Crystal record: MnCoZn6 (Fm-3m)

This crystal was derived from MnRhZn6 (Fm-3m; itself a constructed crystal) by replacing Rh by Co.

Method
Structure relaxed by r2SCAN in the program VASP. Relaxed separately: PBEsol (VASP) and the machine-learned potential MACE-MPA-0.

Computing times, on virtual CPUs of a shared Intel Xeon server
Method | k-points | One run
r2SCAN (VASP) | 9×9×9 | not given
r2SCAN (GPAW) | 9×9×9 | 4.8 min on 8 CPUs
PBEsol (VASP) | 9×9×9 | not given
MS-B86bl (VASP) | 9×9×9 | not given
MACE-MPA-0 | n/a | under 1 s on 1 CPU
PBEsol+DMFT (w2dynamics) | 14×14×14 | not given
One run is the wall time to compute the 8-atom cell from scratch, at fixed geometry with those k-points, plus any analysis of its bands, orbitals and charges, which differs between methods. DMFT's k-points and times are for primitive cells, which can have fewer atoms, and one run covers its bands and all the iterations of its loop.

r2SCAN tends to overstate a metal's moments. The formation energy's elemental references include antiferromagnetic fcc Mn. The density of states is a broadened average over interpolated bands, and can be 20% or more from the value at the Fermi level itself. The spins were started parallel, and another order may lie lower.

Structure
The crystal is cubic (Fm-3m). Its primitive cell in JSON:
{"lattice_angstrom": [[0.0, 3.7585, 3.7585], [3.7585, 0.0, 3.7585], [3.7585, 3.7585, 0.0]], "species": ["Mn", "Zn", "Zn", "Zn", "Zn", "Zn", "Zn", "Co"], "fractional": [[0.0, 0.0, 0.0], [0.5, 0.0, 0.0], [0.5, 0.0, 0.5], [0.0, 0.5, 0.5], [0.0, 0.5, 0.0], [0.5, 0.5, 0.0], [0.0, 0.0, 0.5], [0.5, 0.5, 0.5]]}

Properties
Property | Method and value
Formation energy (eV/atom) | r2SCAN gives −0.045, PBEsol gives −0.026, MACE-MPA-0 gives −0.024
Spin moment per atom (μB) | r2SCAN gives 0.54, PBEsol gives 0.39
Volume per atom (Å³) | r2SCAN gives 13.27, PBEsol gives 12.70, MACE-MPA-0 gives 13.50
Bulk modulus (GPa) | MACE-MPA-0 gives 101
Density of states at E_F (states/eV per atom) | r2SCAN gives 0.57, PBEsol gives 0.51

It has no band gap in r2SCAN, and the states at the Fermi level are mainly Mn d, Co d and Zn p. Dynamical mean-field theory (PBEsol+DMFT in w2dynamics; U = 7.3 eV and J = 0.88 eV on Co d; U = 6 eV and J = 0.76 eV on Mn d) describes the paramagnet at 600 K. Such results depend on U and J. The paramagnet is a bad metal, in which d electrons of Mn scatter too strongly to form quasiparticles, so it has no mass enhancement. It has unscreened d moments of up to 2.4 μB.

Stability
At 0 K, MACE-MPA-0 finds no imaginary vibration in a supercell of 64 atoms.